Relaxed structures: P63mc CdSe(11-20) on P21/c TaON(100)

1 cell of CdSe(11-20) on 2 of TaON(100), with [1-100] along [011]; the film is strained by +2.7% and −4.0% in the plane and +1.1% along its normal. The learned potential PET-MAD placed the film on the substrate, for up to three pairs of terminations. DFT then relaxed up to 6 Å on each side of the interface, with the rest of the substrate held and the rest of the film rigid, and the same atoms of each slab alone.

The interface (22 Cd, 32 N, 32 O, 22 Se and 32 Ta atoms), relaxed in r2SCAN+rVV10:
140
Lattice="5.0313 5.1739 0 -5.0313 5.1739 0 0 0 56" pbc="T T F"
O 1.349 2.797 6.723
O -3.862 5.383 6.724
O 1.169 5.383 6.724
O 1.348 7.971 6.723
Ta 0.358 3.987 7.869
Ta -2.874 6.575 7.865
Ta 2.157 6.575 7.865
Ta 0.358 9.161 7.869
N -1.252 2.757 8.459
N -1.264 5.346 8.456
N 3.767 5.346 8.456
N -1.252 7.931 8.459
N 1.22 2.645 9.211
N -3.737 5.233 9.21
N 1.295 5.233 9.21
N 1.22 7.819 9.211
Ta -0.277 1.399 9.825
Ta -2.238 3.986 9.823
Ta 2.793 3.986 9.823
Ta -0.277 6.573 9.825
O -1.636 2.288 10.951
O -0.88 4.875 10.95
O 4.152 4.875 10.95
O -1.636 7.462 10.951
O 0.858 1.373 11.604
O -3.372 3.96 11.603
O 1.659 3.96 11.603
O 0.857 6.547 11.604
Ta 0.225 4.829 12.708
Ta -2.74 7.416 12.708
Ta 2.291 7.416 12.708
Ta 0.225 10.003 12.708
N -1.226 3.582 13.439
N -1.29 6.169 13.439
N 3.742 6.169 13.439
N -1.226 8.756 13.439
N 1.226 3.473 13.998
N -3.742 6.06 13.998
N 1.29 6.06 13.998
N 1.226 8.647 13.998
Ta -0.225 2.226 14.729
Ta -2.291 4.813 14.729
Ta 2.74 4.813 14.729
Ta -0.225 7.4 14.729
O -1.652 3.083 15.854
O -0.864 5.67 15.854
O 4.168 5.67 15.854
O -1.652 8.257 15.854
O 0.864 2.208 16.472
O -3.379 4.795 16.472
O 1.652 4.795 16.472
O 0.864 7.382 16.472
Ta 0.225 0.478 17.596
Ta -2.74 3.065 17.596
Ta 2.291 3.065 17.596
Ta 0.225 5.652 17.596
N -1.29 1.818 18.327
N -1.226 4.405 18.327
N 3.805 4.405 18.327
N -1.29 6.992 18.327
N 1.29 1.709 18.886
N -3.805 4.296 18.886
N 1.226 4.296 18.886
N 1.29 6.883 18.886
Ta -0.225 3.049 19.617
Ta -2.291 5.636 19.617
Ta 2.74 5.636 19.617
Ta -0.225 8.223 19.617
O -0.856 1.314 20.732
O -1.658 3.914 20.734
O 3.37 3.905 20.732
O -0.861 6.492 20.736
O 0.869 3.018 21.37
O -3.395 5.606 21.369
O 1.633 5.607 21.364
O 0.864 8.196 21.371
Ta 0.259 1.293 22.499
Ta -2.778 3.899 22.487
Ta 2.261 3.891 22.482
Ta 0.25 6.471 22.493
N -1.301 2.638 23.102
N 3.788 5.236 23.137
N -1.303 7.808 23.132
N -1.253 5.249 23.16
N 1.291 2.542 23.834
N 1.235 5.132 23.833
N 1.279 7.719 23.829
N -3.807 5.118 23.851
Ta -0.308 3.895 24.402
Ta -0.335 9.055 24.426
Ta 2.832 6.52 24.487
Ta -2.194 6.512 24.552
O -0.988 2.412 25.549
O -1.321 4.962 25.646
O 3.618 4.971 25.596
O -1.051 7.597 25.606
Se -3.659 6.316 27.165
Se 1.668 6.907 27.182
Cd -2.294 4.091 27.523
Cd 3.923 5.646 27.717
Cd 1.454 2.574 29.375
Cd 0.312 6.752 29.426
Se -0.58 4.288 29.501
Se -1.235 8.897 29.505
Se -3.801 6.243 31.584
Se 1.894 6.965 31.58
Cd -2.096 4.211 31.672
Cd 3.847 5.176 31.703
Cd 1.313 2.503 33.806
Se -0.554 4.402 33.808
Cd 0.485 6.826 33.809
Se -1.33 8.776 33.807
Cd -2.031 4.239 35.996
Cd 3.828 5.09 35.993
Se -3.845 6.189 35.994
Se 1.962 6.989 35.995
Cd 1.313 2.503 38.181
Se -0.554 4.402 38.182
Cd 0.485 6.826 38.183
Se -1.33 8.776 38.181
Cd -2.031 4.239 40.37
Cd 3.828 5.09 40.367
Se -3.845 6.189 40.368
Se 1.962 6.989 40.369
Cd 1.313 2.503 42.554
Se -0.554 4.402 42.556
Cd 0.485 6.826 42.557
Se -1.33 8.776 42.555
Cd -2.065 4.248 44.7
Cd 3.819 5.129 44.693
Se -3.845 6.225 44.762
Se 1.922 6.994 44.767
Se -0.599 4.389 46.899
Se -1.324 8.837 46.898
Cd 1.334 2.513 46.998
Cd 0.462 6.815 46.998
Cd -2.612 4.212 48.577
Cd 3.834 5.691 48.57
Se -3.841 6.358 49.257
Se 1.746 7 49.274

The strained slab of P63mc CdSe(11-20) alone (22 Cd and 22 Se atoms), relaxed in r2SCAN+rVV10:
44
Lattice="5.0313 5.1739 0 -5.0313 5.1739 0 0 0 35.84" pbc="T T F"
Se -3.865 6.361 6.844
Se 1.721 7.002 6.828
Cd -2.637 4.215 7.524
Cd 3.81 5.694 7.53
Cd 1.309 2.516 9.103
Cd 0.438 6.817 9.105
Se -0.624 4.392 9.203
Se -1.349 8.84 9.203
Se -3.87 6.227 11.339
Se 1.897 6.996 11.337
Cd -2.09 4.25 11.402
Cd 3.794 5.132 11.407
Cd 1.287 2.506 13.545
Se -0.579 4.404 13.546
Cd 0.46 6.829 13.547
Se -1.355 8.778 13.545
Cd -2.056 4.242 15.734
Cd 3.803 5.093 15.732
Se -3.871 6.191 15.732
Se 1.936 6.991 15.733
Cd 1.287 2.506 17.919
Se -0.579 4.404 17.92
Cd 0.46 6.829 17.921
Se -1.355 8.778 17.919
Cd -2.056 4.242 20.108
Cd 3.803 5.093 20.106
Se -3.871 6.191 20.106
Se 1.936 6.991 20.107
Cd 1.287 2.506 22.293
Se -0.579 4.404 22.294
Cd 0.46 6.829 22.295
Se -1.355 8.778 22.293
Cd -2.09 4.251 24.438
Cd 3.794 5.131 24.43
Se -3.87 6.228 24.5
Se 1.897 6.996 24.505
Se -0.624 4.392 26.637
Se -1.349 8.84 26.636
Cd 1.309 2.516 26.736
Cd 0.437 6.817 26.736
Cd -2.637 4.215 28.315
Cd 3.808 5.694 28.308
Se -3.866 6.36 28.995
Se 1.721 7.002 29.012
